Relaxed structures from a DFT study of the Σ17 (410)[001] symmetric tilt grain boundary in CsCl-type RhAl

They can include metastable forms and reference structures, such as a clean host or a free molecule. Learned potentials proposed many of the starting structures, and made any amorphous part.

One form of the boundary (34 Al and 34 Rh atoms), relaxed in r2SCAN:
68
Lattice="2.9785 0 0 0 12.2808 0 0 0 25.4254" pbc="T T T"
Al 0 0 0.219
Rh 1.489 4.694 0.661
Al 0 9.393 0.897
Rh 1.489 1.809 1.344
Al 0 6.526 1.64
Rh 1.489 11.239 2.011
Al 0 3.582 2.494
Rh 1.489 8.301 2.626
Al 0 0.771 3.201
Rh 1.489 5.455 3.501
Al 0 10.206 3.754
Rh 1.489 2.551 4.369
Al 0 7.205 4.643
Rh 1.489 12.061 5.029
Al 0 4.386 5.245
Rh 1.489 9.066 5.296
Al 0 1.487 6.575
Rh 1.489 6.055 6.575
Al 0 10.694 6.575
Al 0 4.386 7.905
Rh 1.489 9.066 7.854
Rh 1.489 12.061 8.121
Al 0 7.205 8.507
Rh 1.489 2.551 8.781
Al 0 10.206 9.396
Rh 1.489 5.455 9.649
Al 0 0.771 9.949
Rh 1.489 8.301 10.525
Al 0 3.582 10.656
Rh 1.489 11.239 11.139
Al 0 6.526 11.51
Rh 1.489 1.809 11.807
Al 0 9.393 12.254
Rh 1.489 4.694 12.49
Al 0 0 12.931
Rh 1.489 7.587 13.373
Al 0 2.887 13.609
Rh 1.489 10.472 14.056
Al 0 5.755 14.353
Rh 1.489 1.042 14.724
Al 0 8.699 15.207
Rh 1.489 3.98 15.338
Al 0 11.51 15.914
Rh 1.489 6.825 16.214
Al 0 2.075 16.467
Rh 1.489 9.729 17.082
Al 0 5.076 17.356
Rh 1.489 0.219 17.742
Rh 1.489 3.215 18.009
Al 0 7.894 17.958
Al 0 1.587 19.288
Rh 1.489 6.226 19.288
Al 0 10.794 19.288
Rh 1.489 3.215 20.567
Al 0 7.894 20.618
Rh 1.489 0.219 20.834
Al 0 5.076 21.22
Rh 1.489 9.729 21.494
Al 0 2.075 22.109
Rh 1.489 6.825 22.362
Al 0 11.51 22.662
Rh 1.489 3.98 23.237
Al 0 8.699 23.369
Rh 1.489 1.042 23.852
Al 0 5.755 24.222
Rh 1.489 10.472 24.519
Al 0 2.887 24.966
Rh 1.489 7.587 25.202

One form of the boundary (34 Al and 34 Rh atoms), relaxed in r2SCAN:
68
Lattice="2.9785 0 0 0 12.2808 0 0 0 25.4864" pbc="T T T"
Rh 0 9.42 0.178
Al 1.489 1.812 0.651
Rh 0 6.503 0.912
Al 1.489 11.274 1.29
Rh 0 3.596 1.711
Al 1.489 8.316 1.959
Rh 0 0.78 2.486
Al 1.489 5.39 2.775
Rh 0 10.203 3.01
Al 1.489 2.551 3.792
Rh 0 7.226 3.791
Al 1.489 12.129 4.375
Rh 0 4.434 4.548
Al 1.489 9.041 4.589
Rh 0 1.557 5.866
Al 1.489 6.216 5.866
Rh 0 10.687 5.866
Al 1.489 9.041 7.144
Rh 0 4.434 7.185
Al 1.489 12.129 7.358
Al 1.489 2.551 7.941
Rh 0 7.226 7.942
Rh 0 10.203 8.722
Al 1.489 5.39 8.957
Rh 0 0.78 9.247
Al 1.489 8.316 9.773
Rh 0 3.596 10.021
Al 1.489 11.274 10.443
Rh 0 6.503 10.821
Al 1.489 1.812 11.081
Rh 0 9.42 11.554
Al 1.489 4.669 11.83
Rh 0 0 12.238
Al 1.489 7.612 12.645
Rh 0 2.861 12.921
Al 1.489 10.469 13.394
Rh 0 5.778 13.655
Al 1.489 1.007 14.033
Rh 0 8.685 14.455
Al 1.489 3.965 14.703
Rh 0 11.501 15.229
Al 1.489 6.891 15.518
Rh 0 2.077 15.753
Rh 0 5.054 16.534
Al 1.489 9.73 16.535
Al 1.489 0.152 17.118
Al 1.489 3.24 17.332
Rh 0 7.847 17.291
Rh 0 1.593 18.609
Al 1.489 6.065 18.609
Rh 0 10.724 18.609
Al 1.489 3.24 19.887
Rh 0 7.847 19.928
Al 1.489 0.152 20.101
Rh 0 5.054 20.685
Al 1.489 9.73 20.684
Rh 0 2.077 21.466
Al 1.489 6.891 21.7
Rh 0 11.501 21.99
Al 1.489 3.965 22.516
Rh 0 8.685 22.764
Al 1.489 1.007 23.186
Rh 0 5.778 23.564
Al 1.489 10.469 23.824
Rh 0 2.861 24.298
Al 1.489 7.612 24.574
Rh 0 0 24.981
Al 1.489 4.669 25.388

One form of the boundary (68 Al and 68 Rh atoms), relaxed in r2SCAN:
136
Lattice="5.9571 0 0 0 12.2808 0 0 0 25.4983" pbc="T T T"
Al 1.482 0.189 0.324
Al 4.475 0.189 0.324
Rh 0 4.9 0.717
Rh 2.979 4.893 0.711
Al 1.492 9.565 1.078
Al 4.465 9.565 1.078
Rh 2.979 1.973 1.339
Rh 0 1.984 1.385
Al 1.494 6.721 1.787
Al 4.463 6.721 1.787
Rh 0 11.416 2.159
Rh 2.979 11.417 2.157
Al 1.458 3.81 2.501
Al 4.499 3.81 2.501
Rh 0 8.488 2.782
Rh 2.979 8.506 2.907
Al 1.48 0.931 3.296
Al 4.477 0.931 3.296
Rh 0 5.676 3.614
Rh 2.979 5.692 3.612
Al 1.552 10.373 3.926
Al 4.405 10.373 3.926
Rh 2.979 2.758 4.074
Rh 0 2.725 4.305
Al 1.573 7.395 4.954
Al 4.384 7.395 4.954
Rh 0 12.184 5.203
Rh 2.979 12.236 5.212
Al 1.444 4.523 5.297
Al 4.513 4.523 5.297
Rh 0 9.227 5.371
Rh 2.979 3.087 6.582
Rh 2.979 6.044 6.749
Rh 0 6.096 6.74
Al 1.534 10.664 6.655
Al 4.423 10.664 6.655
Al 1.405 1.254 6.999
Al 4.552 1.254 6.999
Rh 2.979 8.866 7.647
Rh 0 8.898 7.878
Al 1.427 4.232 8.027
Al 4.53 4.232 8.027
Rh 0 11.833 8.341
Rh 2.979 11.817 8.339
Al 1.499 7.071 8.657
Al 4.458 7.071 8.657
Rh 0 2.366 9.045
Rh 2.979 2.347 9.17
Al 1.521 9.951 9.451
Al 4.436 9.951 9.451
Rh 0 5.277 9.795
Rh 2.979 5.276 9.793
Al 1.484 0.581 10.165
Al 4.473 0.581 10.165
Rh 0 8.113 10.613
Rh 2.979 8.125 10.567
Al 1.487 3.425 10.874
Al 4.47 3.425 10.874
Rh 0 11.033 11.242
Rh 2.979 11.041 11.235
Al 1.496 6.329 11.629
Al 4.461 6.329 11.629
Rh 0 1.628 12.011
Rh 2.979 1.624 12.031
Al 1.489 9.211 12.351
Al 4.468 9.211 12.351
Rh 0 4.516 12.67
Rh 2.979 4.512 12.691
Al 1.482 12.092 13.073
Al 4.475 12.092 13.073
Rh 0 7.38 13.466
Rh 2.979 7.388 13.46
Al 1.492 2.716 13.827
Al 4.465 2.716 13.827
Rh 0 10.297 14.134
Rh 2.979 10.308 14.088
Al 1.494 5.56 14.536
Al 4.463 5.56 14.536
Rh 0 0.865 14.909
Rh 2.979 0.864 14.906
Al 1.458 8.471 15.25
Al 4.499 8.471 15.25
Rh 0 3.793 15.532
Rh 2.979 3.775 15.656
Al 1.48 11.35 16.045
Al 4.477 11.35 16.045
Rh 0 6.604 16.363
Rh 2.979 6.589 16.361
Al 1.552 1.908 16.675
Al 4.405 1.908 16.675
Rh 2.979 9.523 16.823
Rh 0 9.555 17.054
Al 1.573 4.886 17.703
Al 4.384 4.886 17.703
Rh 2.979 0.045 17.961
Rh 0 0.097 17.953
Al 1.444 7.758 18.047
Al 4.513 7.758 18.047
Rh 0 3.054 18.12
Rh 2.979 9.194 19.331
Al 1.534 1.617 19.404
Al 4.423 1.617 19.404
Rh 0 6.185 19.489
Rh 2.979 6.237 19.498
Al 1.405 11.027 19.748
Al 4.552 11.027 19.748
Rh 2.979 3.415 20.397
Rh 0 3.382 20.627
Al 1.427 8.049 20.776
Al 4.53 8.049 20.776
Rh 0 0.448 21.09
Rh 2.979 0.464 21.088
Al 1.499 5.21 21.406
Al 4.458 5.21 21.406
Rh 0 9.915 21.794
Rh 2.979 9.934 21.919
Al 1.521 2.33 22.201
Al 4.436 2.33 22.201
Rh 0 7.004 22.544
Rh 2.979 7.005 22.542
Al 1.484 11.7 22.915
Al 4.473 11.7 22.915
Rh 2.979 4.156 23.316
Rh 0 4.167 23.362
Al 1.487 8.856 23.624
Al 4.47 8.856 23.624
Rh 0 1.248 23.991
Rh 2.979 1.24 23.985
Al 1.496 5.952 24.378
Al 4.461 5.952 24.378
Rh 0 10.653 24.76
Rh 2.979 10.657 24.78
Al 1.489 3.07 25.1
Al 4.468 3.07 25.1
Rh 0 7.764 25.42
Rh 2.979 7.769 25.44

One form of the boundary (34 Al and 34 Rh atoms), relaxed in r2SCAN:
68
Lattice="2.9785 0 0 0 12.2808 0 0 0 25.7151" pbc="T T T"
Rh 2.234 4.839 0.267
Al 0.745 9.569 0.594
Rh 2.234 1.982 0.998
Al 0.745 6.673 1.327
Rh 2.234 11.397 1.661
Al 0.745 3.768 2.124
Rh 2.234 8.483 2.37
Al 0.745 0.936 2.826
Rh 2.234 5.593 3.12
Al 0.745 10.334 3.468
Rh 2.234 2.738 3.998
Al 0.745 7.399 4.258
Rh 2.234 12.141 4.553
Al 0.745 4.591 5.031
Rh 2.234 9.221 5.154
Al 0.745 1.727 5.923
Rh 2.234 6.366 6.019
Al 0.745 10.965 6.346
Rh 2.234 0.369 7.407
Rh 0.745 8.709 7.433
Al 2.234 4.326 7.61
Al 2.234 7.026 8.465
Rh 0.745 2.541 8.621
Al 2.234 10.058 8.958
Rh 0.745 5.294 9.56
Al 2.234 0.638 9.807
Rh 0.745 8.185 10.254
Al 2.234 3.44 10.501
Rh 0.745 11.047 10.874
Al 2.234 6.376 11.323
Rh 0.745 1.643 11.632
Al 2.234 9.259 12.009
Rh 0.745 4.52 12.388
Al 2.234 12.096 12.704
Rh 0.745 7.442 13.125
Al 2.234 2.712 13.451
Rh 0.745 10.298 13.856
Al 2.234 5.608 14.184
Rh 0.745 0.884 14.518
Al 2.234 8.513 14.981
Rh 0.745 3.798 15.227
Al 2.234 11.345 15.683
Rh 0.745 6.688 15.977
Al 2.234 1.946 16.325
Rh 0.745 9.543 16.855
Al 2.234 4.882 17.116
Rh 0.745 0.139 17.41
Al 2.234 7.689 17.888
Rh 0.745 3.06 18.012
Al 2.234 10.554 18.78
Rh 0.745 5.915 18.877
Al 2.234 1.316 19.203
Rh 2.234 3.572 20.29
Rh 0.745 11.912 20.264
Al 0.745 7.955 20.467
Al 0.745 5.254 21.322
Rh 2.234 9.74 21.479
Al 0.745 2.222 21.815
Rh 2.234 6.986 22.417
Al 0.745 11.643 22.665
Rh 2.234 4.096 23.111
Al 0.745 8.841 23.358
Rh 2.234 1.234 23.732
Al 0.745 5.905 24.18
Rh 2.234 10.638 24.489
Al 0.745 3.022 24.867
Rh 2.234 7.761 25.245
Al 0.745 0.185 25.562

The cleaved cell (34 Al and 34 Rh atoms), relaxed in r2SCAN:
68
Lattice="2.9785 0 0 0 12.2808 0 0 0 38.4254" pbc="T T F"
Rh 1.492 9.01 6.549
Al 0.003 4.181 6.889
Al 0.003 7.283 7.424
Rh 1.492 2.546 7.913
Al 0.003 10.101 8.153
Rh 1.492 5.499 8.457
Al 0.003 0.722 8.794
Rh 1.492 8.32 9.329
Al 0.003 3.607 9.617
Rh 1.492 11.211 9.917
Al 0.003 6.516 10.34
Rh 1.492 1.772 10.714
Al 0.003 9.411 11.09
Rh 1.492 4.701 11.365
Al 0.003 12.244 11.769
Rh 1.492 7.595 12.183
Al 0.003 2.868 12.487
Rh 1.492 10.458 12.911
Al 0.003 5.766 13.209
Rh 1.492 1.019 13.586
Al 0.003 8.693 14.052
Rh 1.492 3.982 14.2
Al 0.003 11.499 14.772
Rh 1.492 6.829 15.052
Al 0.003 2.062 15.321
Rh 1.492 9.722 15.94
Al 0.003 5.078 16.218
Rh 1.492 0.211 16.602
Al 0.003 7.888 16.811
Rh 1.492 3.211 16.855
Al 0.003 1.592 18.14
Rh 1.492 6.231 18.146
Al 0.003 10.792 18.149
Rh 1.492 3.227 19.417
Al 0.003 7.907 19.474
Rh 1.492 0.228 19.69
Al 0.003 5.088 20.077
Rh 1.492 9.739 20.362
Al 0.003 2.083 20.957
Rh 1.492 6.842 21.226
Al 0.003 11.516 21.522
Rh 1.492 3.993 22.077
Al 0.003 8.708 22.237
Rh 1.492 1.045 22.702
Al 0.003 5.772 23.072
Rh 1.492 10.476 23.387
Al 0.003 2.898 23.797
Rh 1.492 7.601 24.088
Al 0.003 12.272 24.507
Rh 1.492 4.708 24.907
Al 0.003 9.402 25.196
Rh 1.492 1.819 25.598
Al 0.003 6.517 25.94
Rh 1.492 11.208 26.299
Al 0.003 3.627 26.722
Rh 1.492 8.31 26.972
Al 0.003 0.767 27.405
Rh 1.492 5.436 27.732
Al 0.003 10.105 28.12
Rh 1.492 2.583 28.582
Al 0.003 7.283 28.873
Rh 1.492 11.955 29.123
Al 0.003 4.43 29.64
Rh 1.492 9.108 29.854
Al 0.003 1.415 30.321
Rh 1.492 6.191 30.48
Al 0.003 10.763 30.977
Rh 1.492 0.231 31.876

The cleaved cell (34 Al and 34 Rh atoms), relaxed in r2SCAN:
68
Lattice="2.9785 0 0 0 12.2808 0 0 0 38.4254" pbc="T T F"
Rh 1.492 8.866 6.543
Al 0.003 7.122 7.437
Rh 1.492 2.502 7.92
Al 0.003 10.041 8.101
Rh 1.492 5.456 8.529
Al 0.003 0.752 8.775
Rh 1.492 8.303 9.298
Al 0.003 3.617 9.504
Rh 1.492 11.195 9.843
Al 0.003 6.457 10.284
Rh 1.492 1.754 10.678
Al 0.003 9.387 11.037
Rh 1.492 4.652 11.363
Al 0.003 12.226 11.704
Rh 1.492 7.564 12.133
Al 0.003 2.845 12.437
Rh 1.492 10.437 12.853
Al 0.003 5.735 13.16
Rh 1.492 0.993 13.536
Al 0.003 8.662 13.99
Rh 1.492 3.95 14.172
Al 0.003 11.472 14.71
Rh 1.492 6.802 15.003
Al 0.003 2.041 15.274
Rh 1.492 9.694 15.885
Al 0.003 5.037 16.154
Rh 1.492 0.182 16.538
Rh 1.492 3.176 16.828
Al 0.003 7.857 16.76
Al 0.003 1.538 18.092
Rh 1.492 6.181 18.08
Al 0.003 10.74 18.084
Rh 1.492 3.157 19.379
Al 0.003 7.839 19.424
Rh 1.492 0.153 19.629
Al 0.003 5.027 20.014
Rh 1.492 9.666 20.319
Al 0.003 2.007 20.91
Rh 1.492 6.773 21.185
Al 0.003 11.443 21.468
Rh 1.492 3.924 22.032
Al 0.003 8.635 22.192
Rh 1.492 0.968 22.65
Al 0.003 5.701 23.025
Rh 1.492 10.4 23.341
Al 0.003 2.824 23.743
Rh 1.492 7.53 24.066
Al 0.003 12.196 24.45
Rh 1.492 4.634 24.861
Al 0.003 9.329 25.153
Rh 1.492 1.737 25.543
Al 0.003 6.441 25.897
Rh 1.492 11.134 26.251
Al 0.003 3.543 26.662
Rh 1.492 8.254 26.982
Al 0.003 0.686 27.354
Rh 1.492 5.349 27.698
Al 0.003 10.061 28.072
Rh 1.492 2.493 28.512
Al 0.003 7.175 28.775
Rh 1.492 11.87 29.096
Al 0.003 4.29 29.619
Rh 1.492 9.055 29.94
Al 0.003 1.371 30.275
Rh 1.492 6.116 30.488
Al 0.003 10.837 30.997
Al 0.003 7.74 31.516
Rh 1.492 0.278 31.882
